Relaxed structures from a DFT study of C on O's site next to interstitial F in SiO2 (P3221)

They can include metastable forms and reference structures, such as a clean host or a free molecule. Learned potentials proposed many of the starting structures, and made any amorphous part.

A periodic cell (CFO95Si48, charge +1), relaxed in HSE06:
145
Lattice="-12.4556 4.3147 0 -2.4911 -12.9442 0 7.4733 4.3147 10.9336" pbc="T T T"
Si -6.173 -10.686 0.02
Si -8.627 -6.365 0.02
Si -3.679 -6.363 0.008
Si -11.135 -2.061 0.016
Si -6.149 -2.08 0.003
Si -8.607 2.171 0.051
Si -13.59 -6.128 0.197
O -12.248 2.573 0.635
O -4.705 -10.444 0.655
O -7.21 -6.093 0.726
O -2.239 -6.111 0.685
O -9.717 -1.792 0.724
O -4.724 -1.837 0.711
O -12.123 -5.977 0.77
O -7.218 2.408 0.801
O -9.689 -6.845 1.142
O -4.727 -6.811 1.147
O -2.243 -2.57 1.135
O -12.206 -2.537 1.123
O -7.224 -2.526 1.118
O -9.776 1.772 1.075
O -4.69 1.832 1.202
O -2.209 -10.964 1.252
Si -1.184 -6.591 1.807
Si -3.664 -2.27 1.843
Si -8.638 -2.249 1.834
Si -11.201 2.063 1.769
Si -3.715 -10.817 1.866
Si -11.076 -6.554 1.889
Si -6.153 -6.556 1.854
Si -6.117 2.035 1.918
O -1.667 -7.996 2.449
O -11.664 -7.921 2.494
O 0.731 -3.608 2.454
O -1.644 0.732 2.53
O -6.646 -7.919 2.557
O -9.12 -3.604 2.559
O -4.155 -3.601 2.603
O -6.54 0.67 2.656
O -8.494 -1.076 2.931
O -3.513 -1.076 2.916
O 1.417 -1.093 2.876
O -3.656 -9.649 2.966
O -1.069 -5.462 2.953
O -10.936 -5.444 3.035
O -6.027 -5.404 2.975
O -6.039 3.24 2.984
Si -2.614 -8.599 3.615
Si -0.143 -4.317 3.612
Si -2.585 0.02 3.637
Si -10.114 4.318 3.61
Si -7.582 -8.603 3.68
Si -10.025 -4.29 3.701
Si -5.116 -4.293 3.697
Si -7.577 0.001 3.696
O -3.463 -7.409 4.269
O -1.077 -3.223 4.334
O -8.533 1.13 4.332
O -3.524 1.116 4.349
O 1.385 1.107 4.284
O -8.516 -7.493 4.383
O -10.994 -3.2 4.379
O -6.079 -3.198 4.386
O -1.706 -9.322 4.73
O 0.84 -4.979 4.707
O -1.635 -0.679 4.734
O -9.195 3.631 4.74
O -9.079 -4.953 4.825
O -4.159 3.638 4.793
O -4.215 -4.968 4.856
O -6.74 -0.706 4.879
Si -1.169 -2.05 5.436
Si 1.273 2.248 5.42
Si -3.672 -6.356 5.462
Si -8.652 -6.347 5.51
Si 1.302 -6.326 5.456
Si -6.226 -2.079 5.534
Si -8.677 2.281 5.452
Si -3.686 2.259 5.478
O 0.252 -1.819 6.149
O 2.71 2.482 6.101
O -7.252 2.571 6.149
O -7.231 -6.119 6.24
O -2.293 -6.073 6.237
O -4.798 -1.814 6.237
O -9.736 -1.726 6.177
O -2.28 2.515 6.214
O -4.745 -6.981 6.496
O 0.22 1.779 6.544
O 0.223 -6.769 6.568
O -2.253 -2.476 6.554
O 2.737 -2.517 6.586
O -4.78 1.77 6.561
O -7.252 6.15 6.609
O -7.274 -2.578 6.666
Si -6.13 -6.699 7.253
Si -1.188 -6.553 7.309
Si -8.728 -2.266 7.306
Si 1.306 -2.272 7.283
Si -3.65 -2.216 7.282
Si -1.18 2.043 7.291
Si 3.744 2.046 7.258
Si -6.201 2.056 7.258
O -6.738 0.686 7.928
O -1.639 -7.939 7.993
O 3.154 -7.931 7.975
O -4.077 -3.604 8.015
O 0.824 -3.639 7.989
O -1.647 0.676 8.005
O 3.282 0.673 7.96
O -4.163 4.919 7.98
O -5.84 -5.568 8.389
O -1.06 -5.415 8.446
O -3.535 -1.097 8.43
O 1.42 -1.121 8.407
O -6.049 3.159 8.425
O -1.009 3.192 8.409
O 3.783 3.212 8.377
O 3.922 -5.472 8.471
Si -4.871 -4.498 9.049
Si 2.239 -8.656 9.097
Si -0.102 -4.312 9.126
Si -7.625 0.019 9.086
Si -2.58 0.005 9.131
Si 2.366 -0.015 9.096
Si -5.107 4.264 9.116
Si -0.065 4.289 9.109
F -7.308 -3.592 9.61
O -1.03 -3.201 9.831
O 3.907 -3.235 9.846
O -3.525 1.105 9.826
O 1.437 1.084 9.814
O -6.04 5.386 9.797
O -1.014 5.385 9.823
O 1.352 -7.55 9.855
C -6.114 -3.314 9.918
O 0.828 -5.006 10.247
O 3.317 -0.702 10.206
O -6.585 -0.634 10.173
O 5.672 3.547 10.185
O -4.166 3.611 10.247
O 0.866 3.61 10.233
O -4.013 -5.039 10.272
O -1.664 -0.693 10.257
Si 6.239 2.222 10.908

A periodic cell (CFO95Si48, net moment 1 μB), relaxed in HSE06:
145
Lattice="-12.4556 4.3147 0 -2.4911 -12.9442 0 7.4733 4.3147 10.9336" pbc="T T T"
Si -13.654 -6.384 0.015
Si -11.152 -2.035 0.008
Si -3.66 -6.34 0.065
Si -1.255 -2.09 0.073
O -4.764 -10.398 0.693
O -7.262 -6.144 0.651
O -4.765 -1.694 0.728
O -7.229 2.505 0.69
O -12.248 -6.122 0.751
O -2.247 -6.102 0.799
O -9.762 -1.753 0.766
O -12.289 2.479 0.787
O -12.225 -2.653 1.038
O -9.738 1.845 1.045
O -2.291 -11.184 1.099
O -9.749 -6.863 1.085
O -7.258 -2.466 1.093
O -4.749 1.797 1.104
O -4.764 -6.773 1.158
O -2.332 -2.586 1.168
Si -3.712 -10.907 1.806
Si -1.139 -6.668 1.824
Si -11.151 -6.6 1.829
Si -6.225 -6.573 1.807
Si -8.665 -2.241 1.839
Si -11.132 2.036 1.815
Si -6.171 2.043 1.815
Si -3.755 -2.259 1.858
O -11.627 -7.969 2.53
O -6.675 -7.958 2.497
O -1.67 -8.022 2.507
O -9.129 -3.628 2.517
O -4.394 -3.605 2.474
O -11.491 0.618 2.488
O -6.656 0.679 2.523
O -1.741 0.676 2.493
O -10.974 -5.455 2.95
O -6.203 -5.417 2.933
O -6.043 3.19 2.942
O -3.558 -9.781 2.951
O -0.843 -5.575 2.966
O -8.518 -1.114 2.982
O -3.558 -1.138 3.005
O 1.462 -1.149 2.961
Si -2.609 -8.68 3.641
Si -7.596 -8.642 3.633
Si 0.077 -4.425 3.618
Si -10.037 -4.344 3.642
Si -5.24 -4.336 3.639
Si -7.575 -0.002 3.663
Si -2.644 0.018 3.658
Si -10.066 4.287 3.654
F -2.368 -3.508 4.011
O -3.541 -7.567 4.334
O -8.534 -7.54 4.335
O -3.606 1.122 4.328
O 1.448 1.079 4.348
O -10.985 -3.267 4.368
C -1.099 -3.264 4.408
O -6.123 -3.237 4.416
O -8.502 1.108 4.37
O -4.309 -5.097 4.714
O 1.056 -5.029 4.744
O -1.668 -9.353 4.762
O -9.089 -5.018 4.756
O -6.642 -0.688 4.784
O -1.672 -0.559 4.817
O -9.129 3.619 4.783
O -4.168 3.635 4.766
Si -3.722 -6.406 5.437
Si -8.639 -6.392 5.462
Si 1.371 -6.424 5.483
Si -6.158 -2.046 5.501
Si 1.315 2.232 5.468
Si -8.638 2.26 5.489
Si -3.692 2.264 5.465
Si -1.14 -1.873 5.595
O -2.297 -6.073 6.122
O -4.694 -1.785 6.124
O -2.251 2.499 6.145
O -7.219 -6.153 6.177
O 0.318 -1.632 6.229
O -7.219 2.532 6.197
O 2.734 2.499 6.181
O -9.69 -1.921 6.252
O 0.204 -6.81 6.522
O -4.74 -6.899 6.59
O 2.755 -2.519 6.612
O -4.738 1.81 6.607
O 0.244 1.774 6.581
O -7.225 6.102 6.573
O -7.163 -2.462 6.693
O -2.188 -2.304 6.749
Si -1.218 -6.552 7.227
Si -6.151 -6.586 7.303
Si -3.684 -2.168 7.322
Si 1.348 -2.216 7.332
Si -1.187 2.039 7.268
Si -6.158 2.07 7.321
Si 3.818 2.064 7.292
Si -8.604 -2.272 7.383
O -1.704 -7.922 7.924
O -4.145 -3.558 7.985
O 0.793 -3.587 7.968
O -6.655 0.716 8.036
O -1.661 0.661 7.958
O 3.348 0.712 8.031
O -9.019 -3.638 8.127
O -4.157 5.033 8.069
O -5.991 -5.389 8.371
O -1.067 -5.406 8.351
O -3.668 -1.007 8.443
O -6.025 3.227 8.435
O -1.059 3.2 8.382
O 3.968 3.246 8.378
O 3.91 -5.38 8.453
O 1.518 -1.117 8.495
Si -5.067 -4.285 9.089
Si -0.14 -4.305 9.073
Si -2.621 0.033 9.094
Si -0.121 4.323 9.06
Si 2.395 -8.631 9.158
Si -7.588 0.024 9.157
Si 2.436 0.022 9.167
Si -5.116 4.339 9.162
O 1.435 -7.506 9.794
O -6.019 -3.215 9.825
O -1.1 -3.218 9.771
O -3.474 1.216 9.758
O -6.084 5.429 9.847
O -1.05 5.428 9.774
O 3.948 -3.186 9.885
O 1.482 1.119 9.855
O -4.103 -4.98 10.178
O 0.787 -5 10.198
O -1.717 -0.7 10.21
O 0.829 3.644 10.172
O -6.652 -0.695 10.255
O 3.385 -0.647 10.284
O 5.723 3.602 10.336
O -4.211 3.663 10.314
Si 1.288 -6.354 10.914
Si -1.222 -2.072 10.896
Si 1.307 2.307 10.932
Si -1.167 6.59 10.886

A periodic cell (CFO95Si48, charge -1), relaxed in HSE06:
145
Lattice="-12.4556 4.3147 0 -2.4911 -12.9442 0 7.4733 4.3147 10.9336" pbc="T T T"
Si -13.661 -6.398 0.021
Si -11.155 -2.029 0.009
Si -6.161 -2.008 0.006
Si -3.66 -6.339 0.075
Si -1.261 -2.101 0.074
O -4.772 -10.436 0.713
O -7.262 -6.127 0.672
O -4.772 -1.676 0.738
O -7.25 2.507 0.7
O -12.251 -6.132 0.751
O -2.25 -6.084 0.802
O -9.76 -1.753 0.758
O -12.305 2.451 0.799
O -12.238 -2.643 1.025
O -9.763 1.829 0.998
O -2.293 -11.19 1.111
O -9.747 -6.844 1.099
O -2.372 -2.593 1.124
O -7.264 -2.474 1.088
O -4.77 1.799 1.094
O -4.766 -6.763 1.172
Si -3.712 -10.927 1.831
Si -11.155 -6.594 1.837
Si -6.224 -6.566 1.826
Si -1.136 -6.636 1.84
Si -8.669 -2.241 1.836
Si -11.145 1.974 1.821
Si -6.185 2.046 1.817
Si -3.757 -2.255 1.877
O -4.475 -3.59 2.436
O -11.43 0.53 2.448
O -11.615 -7.966 2.538
O -6.676 -7.962 2.498
O -1.675 -8.013 2.488
O -9.138 -3.627 2.513
O -6.666 0.685 2.531
O -1.71 0.665 2.545
O -3.562 -9.769 2.945
O 1.503 -1.18 2.934
O -6.048 3.196 2.941
O -0.833 -5.574 2.982
O -10.992 -5.441 2.951
O -6.207 -5.432 2.97
O -8.509 -1.122 2.981
O -3.583 -1.098 2.987
Si -2.601 -8.672 3.627
Si -7.605 -8.635 3.634
Si -10.057 -4.325 3.642
Si -5.236 -4.33 3.646
Si 0.025 -4.344 3.639
Si -10.064 4.265 3.641
Si -7.58 -0.005 3.669
Si -2.651 0.013 3.697
F -2.431 -3.4 3.806
O -3.527 -7.565 4.334
O -8.544 -7.521 4.318
C -1.101 -3.185 4.301
O 1.446 1.061 4.33
O -3.632 1.167 4.281
O -10.993 -3.245 4.366
O -6.122 -3.246 4.445
O -8.506 1.102 4.379
O -1.656 -9.364 4.735
O -4.291 -5.089 4.706
O 1.087 -4.985 4.712
O -9.111 -5.007 4.757
O -6.644 -0.691 4.787
O -9.123 3.618 4.781
O -4.196 3.655 4.788
O -1.78 -0.519 4.933
Si -3.715 -6.398 5.432
Si 1.309 2.217 5.446
Si -8.654 -6.382 5.453
Si 1.368 -6.366 5.453
Si -6.153 -2.042 5.515
Si -1.163 -1.939 5.519
Si -8.654 2.255 5.495
Si -3.71 2.266 5.453
O -4.697 -1.765 6.136
O -2.273 2.501 6.144
O -7.238 -6.14 6.175
O -2.314 -6.088 6.156
O -9.686 -1.905 6.235
O 0.293 -1.637 6.201
O -7.232 2.526 6.203
O 2.722 2.484 6.173
O 0.214 -6.768 6.509
O -4.761 -6.898 6.561
O 2.74 -2.509 6.618
O -4.753 1.796 6.595
O 0.229 1.772 6.553
O -7.237 6.097 6.561
O -7.166 -2.45 6.705
O -2.176 -2.296 6.772
Si -1.202 -6.538 7.229
Si -6.159 -6.582 7.29
Si -3.663 -2.158 7.316
Si 1.308 -2.204 7.303
Si -1.194 2.042 7.252
Si -6.166 2.063 7.319
Si 3.808 2.058 7.285
Si -8.618 -2.262 7.374
O -1.651 -7.925 7.929
O 0.796 -3.574 7.984
O -4.163 -3.541 7.982
O -6.666 0.715 8.045
O -1.659 0.683 7.978
O 3.345 0.709 8.029
O -9.036 -3.63 8.115
O -4.167 5.035 8.051
O -1.043 3.222 8.346
O -5.99 -5.391 8.362
O -1.06 -5.408 8.372
O -6.022 3.223 8.429
O 3.967 3.242 8.368
O 3.895 -5.378 8.456
O 1.49 -1.1 8.471
O -3.674 -1.001 8.452
Si -0.1 4.328 9.044
Si -5.068 -4.283 9.081
Si -0.13 -4.303 9.08
Si -2.622 0.034 9.095
Si 2.396 -8.637 9.152
Si -7.596 0.016 9.165
Si 2.421 0.015 9.156
Si -5.116 4.339 9.153
O -1.027 5.441 9.746
O 1.431 -7.522 9.801
O -6.032 -3.234 9.837
O -1.086 -3.23 9.806
O -3.476 1.212 9.768
O -6.086 5.423 9.836
O 3.948 -3.202 9.911
O 1.488 1.121 9.859
O -4.095 -4.977 10.162
O 0.809 -5.007 10.196
O -1.71 -0.702 10.207
O 0.821 3.636 10.171
O -6.657 -0.715 10.251
O 3.371 -0.667 10.265
O 5.742 3.595 10.315
O -4.198 3.665 10.292
Si 1.286 -6.367 10.918
Si -1.217 -2.065 10.907
Si -1.178 6.588 10.873

A periodic cell (CFO95Si48, charge +1), relaxed in DD-r2SCAN (41.7% exact exchange):
145
Lattice="-12.2604 4.2471 0 -2.4521 -12.7414 0 7.3562 4.2471 10.7833" pbc="T T T"
Si -6.071 -10.497 0.014
Si -8.489 -6.245 0.014
Si -3.621 -6.237 0.007
Si -10.961 -2.017 0.014
Si -8.464 2.157 0.042
Si -13.369 -5.993 0.204
O -4.596 -10.276 0.605
O -2.17 -6.017 0.641
O -12.022 2.529 0.594
O -7.062 -6 0.678
O -11.902 -5.857 0.745
O -9.529 -1.776 0.672
O -4.612 -1.807 0.657
O -7.058 2.369 0.74
O -11.983 -2.505 1.146
O -7.071 -2.493 1.136
O -2.173 -2.54 1.149
O -9.582 1.742 1.097
O -9.506 -6.743 1.153
O -4.618 -6.712 1.163
O -4.573 1.795 1.217
O -2.144 -10.8 1.261
Si -11.021 2.004 1.743
Si -3.653 -10.675 1.83
Si -6.055 -6.483 1.826
Si -1.165 -6.509 1.785
Si -3.605 -2.263 1.812
Si -8.499 -2.247 1.804
Si -10.901 -6.474 1.865
Si -6.013 1.97 1.884
O -1.676 -7.907 2.389
O -11.518 -7.837 2.414
O 0.698 -3.599 2.385
O -1.649 0.673 2.447
O -6.575 -7.845 2.478
O -9.006 -3.605 2.479
O -4.13 -3.593 2.522
O -6.474 0.605 2.569
O -1.086 -5.41 2.946
O -8.401 -1.114 2.929
O -3.49 -1.107 2.913
O 1.358 -1.12 2.874
O -3.63 -9.544 2.953
O -10.79 -5.41 3.042
O -5.97 -5.37 2.973
O -5.975 3.136 2.978
Si -7.499 -8.476 3.624
Si -2.613 -8.471 3.567
Si -0.172 -4.251 3.562
Si -9.896 -4.231 3.65
Si -5.071 -4.236 3.644
Si -7.493 -0.012 3.64
Si -2.579 0.018 3.58
Si -9.988 4.246 3.556
O -3.459 -7.274 4.18
O -1.087 -3.128 4.236
O -8.427 1.139 4.234
O -3.503 1.139 4.242
O 1.333 1.12 4.193
O -8.42 -7.342 4.276
O -10.849 -3.117 4.278
O -6.016 -3.125 4.299
O -1.711 -9.144 4.702
O 0.793 -4.866 4.681
O -1.639 -0.623 4.705
O -9.071 3.609 4.699
O -4.168 -4.861 4.813
O -8.955 -4.837 4.794
O -6.656 -0.665 4.838
O -4.124 3.622 4.763
Si 1.258 2.228 5.347
Si -8.507 -6.234 5.428
Si -3.599 -6.239 5.383
Si 1.295 -6.21 5.38
Si -1.138 -1.989 5.359
Si -3.62 2.244 5.396
Si -8.531 2.262 5.371
Si -6.115 -2.028 5.458
O 0.297 -1.781 6.021
O -9.531 -1.704 6.046
O 2.707 2.442 5.981
O -7.094 2.525 6.022
O -7.07 -6.042 6.105
O -2.191 -5.984 6.086
O -4.671 -1.781 6.102
O -2.198 2.476 6.078
O -4.61 -6.856 6.465
O 0.278 -6.674 6.525
O 2.738 -2.481 6.527
O -2.162 -2.435 6.507
O -4.66 1.735 6.505
O 0.259 1.739 6.495
O -7.099 6.047 6.549
O -7.109 -2.532 6.622
Si -6.023 -6.62 7.157
Si -1.154 -6.478 7.201
Si 1.296 -2.257 7.178
Si -8.58 -2.248 7.204
Si -3.58 -2.214 7.177
Si -6.094 1.998 7.154
Si -1.158 1.981 7.188
Si 3.694 1.99 7.154
O -1.645 -7.858 7.839
O 3.086 -7.841 7.832
O -4.038 -3.612 7.838
O 0.781 -3.622 7.836
O -6.653 0.635 7.783
O -1.67 0.619 7.85
O 3.209 0.62 7.815
O -4.115 4.794 7.836
O -5.802 -5.515 8.317
O 1.373 -1.145 8.326
O -5.985 3.071 8.336
O -1.027 3.095 8.329
O 3.698 3.124 8.286
O -1.076 -5.37 8.356
O 3.825 -5.409 8.381
O -3.517 -1.142 8.361
Si -4.823 -4.437 8.916
Si 2.174 -8.52 8.969
Si -0.135 -4.245 8.993
Si -7.542 0.028 8.957
Si -2.582 -0.005 9.004
Si 2.297 -0.012 8.97
Si -5.057 4.193 8.987
Si -0.1 4.219 8.978
F -7.23 -3.493 9.484
O 1.377 1.112 9.632
O -5.974 5.336 9.62
O -1.034 5.338 9.643
O 1.298 -7.391 9.677
O -1.05 -3.113 9.652
O 3.805 -3.127 9.659
O -3.516 1.113 9.653
C -6.04 -3.226 9.764
O 0.783 -4.887 10.137
O -6.524 -0.569 10.074
O -1.665 -0.641 10.148
O 3.231 -0.637 10.113
O 5.551 3.527 10.082
O -4.133 3.586 10.141
O 0.819 3.597 10.127
O -3.977 -4.925 10.152
Si 1.307 2.222 10.781
Si 6.145 2.204 10.755

A periodic cell (CFO95Si48, net moment 1 μB), relaxed in DD-r2SCAN (41.7% exact exchange):
145
Lattice="-12.2604 4.2471 0 -2.4521 -12.7414 0 7.3562 4.2471 10.7833" pbc="T T T"
Si -13.432 -6.259 0.01
Si -10.965 -1.98 0.006
Si -3.596 -6.221 0.059
Si -1.225 -2.036 0.071
O -4.647 -10.239 0.642
O -7.108 -6.04 0.604
O -7.07 2.474 0.639
O -12.009 -6.024 0.692
O -2.167 -6.016 0.743
O -9.552 -1.726 0.698
O -4.639 -1.678 0.672
O -12.046 2.446 0.723
O -2.21 -11.011 1.119
O -9.551 -6.759 1.112
O -11.978 -2.6 1.077
O -7.091 -2.434 1.123
O -9.534 1.807 1.075
O -4.632 1.767 1.122
O -4.652 -6.674 1.173
O -2.244 -2.541 1.199
Si -3.644 -10.759 1.778
Si -1.113 -6.586 1.802
Si -10.97 -6.52 1.801
Si -6.119 -6.49 1.778
Si -8.517 -2.23 1.809
Si -3.686 -2.242 1.833
Si -10.947 1.977 1.785
Si -6.066 1.99 1.788
O -6.598 -7.871 2.425
O -1.666 -7.94 2.438
O -9.015 -3.611 2.441
O -4.343 -3.581 2.41
O -11.349 0.559 2.402
O -6.581 0.629 2.449
O -1.733 0.626 2.426
O -11.483 -7.885 2.454
O -3.534 -9.664 2.94
O -10.836 -5.409 2.944
O -6.132 -5.368 2.919
O -5.977 3.102 2.936
O -0.879 -5.521 2.969
O 1.407 -1.181 2.957
O -8.417 -1.134 2.971
O -3.546 -1.136 2.986
Si -7.509 -8.504 3.581
Si -2.6 -8.544 3.588
Si 0.041 -4.359 3.563
Si -9.914 -4.276 3.587
Si -5.188 -4.265 3.587
Si -7.491 0 3.609
Si -2.638 0.025 3.603
Si -9.946 4.217 3.6
F -2.379 -3.415 3.964
O -8.436 -7.381 4.234
O -3.517 -7.409 4.231
O 1.383 1.094 4.248
O -3.578 1.154 4.23
O -10.845 -3.174 4.266
C -1.108 -3.172 4.323
O -6.062 -3.142 4.313
O -8.405 1.132 4.265
O -1.675 -9.169 4.733
O -4.277 -4.978 4.692
O -8.979 -4.898 4.726
O 1.013 -4.907 4.705
O -9.016 3.606 4.75
O -4.133 3.626 4.737
O -6.571 -0.633 4.755
O -1.683 -0.507 4.781
Si -8.499 -6.27 5.384
Si -3.659 -6.286 5.361
Si 1.36 -6.299 5.403
Si -6.058 -1.991 5.423
Si -8.5 2.247 5.409
Si 1.294 2.213 5.391
Si -3.629 2.258 5.389
Si -1.118 -1.809 5.525
O -7.066 -6.056 6.049
O -2.223 -5.98 6.003
O -4.587 -1.754 6.004
O -2.181 2.47 6.029
O -9.489 -1.886 6.117
O 0.343 -1.584 6.124
O -7.07 2.493 6.072
O 2.728 2.453 6.053
O -4.627 -6.798 6.531
O 0.245 -6.701 6.474
O 2.744 -2.48 6.549
O 0.273 1.74 6.527
O -4.627 1.78 6.547
O -7.072 6.004 6.52
O -7.01 -2.432 6.633
O -2.123 -2.268 6.687
Si -1.192 -6.472 7.129
Si -6.05 -6.509 7.199
Si -3.624 -2.158 7.216
Si 1.329 -2.201 7.233
Si -6.059 2.013 7.216
Si -1.166 1.989 7.17
Si 3.761 2 7.188
Si -8.462 -2.265 7.277
O -1.697 -7.842 7.782
O 0.746 -3.57 7.814
O -4.104 -3.547 7.835
O -1.672 0.617 7.82
O 3.264 0.647 7.876
O -6.582 0.657 7.88
O -4.129 4.908 7.914
O -8.916 -3.632 7.966
O -1.087 -5.361 8.275
O -5.929 -5.348 8.293
O -1.071 3.116 8.305
O 3.864 3.144 8.303
O 3.821 -5.345 8.373
O 1.464 -1.147 8.424
O -3.644 -1.033 8.356
O -5.968 3.13 8.358
Si -0.171 -4.238 8.946
Si -0.149 4.258 8.938
Si 2.321 -8.504 9.028
Si -5.022 -4.217 8.961
Si -7.503 0.022 9.026
Si -2.621 0.032 8.971
Si 2.365 0.018 9.04
Si -5.072 4.265 9.035
O 1.382 -7.356 9.621
O -5.961 -3.118 9.641
O -1.112 -3.13 9.604
O -3.468 1.226 9.59
O -1.062 5.39 9.599
O 3.851 -3.096 9.701
O 1.425 1.141 9.673
O -6.023 5.374 9.68
O -4.077 -4.856 10.083
O 0.752 -4.884 10.086
O -1.723 -0.65 10.107
O 0.785 3.629 10.076
O -6.577 -0.637 10.153
O 3.306 -0.592 10.181
O -4.169 3.641 10.201
O 5.608 3.581 10.223
Si -1.197 -2.016 10.748
Si -1.14 6.513 10.737
Si 1.277 -6.235 10.759
Si 1.297 2.29 10.78

A periodic cell (CFO95Si48, charge -1), relaxed in DD-r2SCAN (41.7% exact exchange):
145
Lattice="-12.2604 4.2471 0 -2.4521 -12.7414 0 7.3562 4.2471 10.7833" pbc="T T T"
Si -13.433 -6.272 0.019
Si -10.967 -1.976 0.009
Si -6.051 -1.955 0.007
Si -3.593 -6.218 0.072
Si -1.23 -2.052 0.073
O -7.1 -6.024 0.624
O -7.085 2.474 0.649
O -4.648 -10.278 0.665
O -12.006 -6.033 0.694
O -9.549 -1.728 0.694
O -4.644 -1.659 0.691
O -12.06 2.407 0.742
O -2.168 -5.992 0.751
O -9.552 1.782 1.034
O -2.205 -11.017 1.135
O -9.541 -6.735 1.131
O -11.988 -2.591 1.068
O -7.097 -2.442 1.118
O -4.648 1.77 1.119
O -4.648 -6.665 1.193
O -2.287 -2.559 1.151
Si -3.638 -10.78 1.805
Si -1.108 -6.551 1.821
Si -10.967 -6.51 1.811
Si -6.115 -6.485 1.798
Si -8.519 -2.23 1.807
Si -10.954 1.914 1.796
Si -6.076 1.992 1.793
Si -3.685 -2.244 1.858
O -6.598 -7.876 2.427
O -1.668 -7.925 2.423
O -9.019 -3.611 2.44
O -4.429 -3.569 2.372
O -11.277 0.474 2.383
O -11.458 -7.879 2.465
O -6.587 0.633 2.46
O -1.696 0.613 2.482
O -3.532 -9.653 2.937
O -10.851 -5.391 2.948
O 1.462 -1.207 2.931
O -5.982 3.108 2.938
O -0.865 -5.517 2.99
O -6.135 -5.385 2.959
O -8.407 -1.142 2.974
O -3.566 -1.099 2.973
Si -7.516 -8.499 3.584
Si -2.589 -8.535 3.577
Si -9.927 -4.256 3.591
Si -5.186 -4.26 3.597
Si -0.007 -4.275 3.587
Si -7.495 -0.004 3.618
Si -2.639 0.018 3.645
Si -9.935 4.198 3.59
F -2.444 -3.328 3.753
O -8.44 -7.365 4.223
O -3.505 -7.407 4.233
C -1.111 -3.078 4.191
O 1.391 1.081 4.232
O -3.595 1.194 4.188
O -6.065 -3.153 4.344
O -10.845 -3.149 4.267
O -8.407 1.126 4.278
O -1.658 -9.176 4.71
O -4.257 -4.97 4.687
O -8.994 -4.889 4.728
O 1.036 -4.861 4.688
O -6.573 -0.637 4.762
O -9.003 3.609 4.751
O -4.155 3.641 4.757
O -1.786 -0.468 4.901
Si -8.507 -6.26 5.378
Si -3.648 -6.277 5.357
Si 1.36 -6.242 5.38
Si -6.054 -1.989 5.44
Si -1.145 -1.877 5.442
Si -8.513 2.244 5.417
Si 1.295 2.201 5.371
Si -3.64 2.258 5.378
O -7.078 -6.042 6.05
O -2.23 -5.997 6.031
O -4.589 -1.741 6.017
O 2.722 2.442 6.049
O -2.197 2.475 6.028
O -9.482 -1.866 6.105
O 0.318 -1.601 6.084
O -7.079 2.484 6.08
O -4.639 -6.794 6.51
O 0.262 -6.666 6.468
O 0.265 1.74 6.501
O -4.637 1.765 6.535
O -7.077 5.999 6.511
O 2.73 -2.467 6.558
O -7.012 -2.421 6.65
O -2.11 -2.269 6.703
Si -1.171 -6.461 7.133
Si -6.053 -6.504 7.189
Si -3.599 -2.153 7.211
Si 1.288 -2.188 7.201
Si -6.062 2.004 7.216
Si -1.169 1.991 7.156
Si 3.757 1.994 7.185
Si -8.473 -2.254 7.273
O -1.643 -7.845 7.79
O 0.752 -3.558 7.831
O -4.115 -3.535 7.835
O -1.666 0.638 7.839
O 3.265 0.642 7.875
O -6.588 0.655 7.892
O -4.132 4.909 7.897
O -8.929 -3.623 7.957
O -1.075 -5.362 8.294
O -5.925 -5.35 8.289
O -1.051 3.135 8.275
O 3.869 3.138 8.299
O 3.809 -5.343 8.381
O 1.43 -1.123 8.394
O -3.642 -1.031 8.363
O -5.96 3.125 8.351
Si -0.124 4.262 8.926
Si 2.327 -8.512 9.028
Si -5.02 -4.216 8.957
Si -0.157 -4.237 8.955
Si -7.506 0.014 9.037
Si -2.617 0.032 8.972
Si 2.35 0.012 9.029
Si -5.067 4.265 9.025
O 1.382 -7.375 9.633
O -1.096 -3.142 9.641
O -3.468 1.22 9.601
O -1.037 5.404 9.571
O -5.968 -3.135 9.655
O 3.856 -3.11 9.731
O 1.435 1.148 9.675
O -6.02 5.371 9.666
O -4.069 -4.855 10.073
O 0.777 -4.893 10.086
O -1.712 -0.651 10.106
O 0.781 3.626 10.081
O -6.576 -0.655 10.153
O 3.287 -0.615 10.163
O -4.154 3.643 10.181
O 5.633 3.575 10.209
Si -1.147 6.507 10.727
Si 1.279 -6.25 10.768
Si -1.185 -2.009 10.761
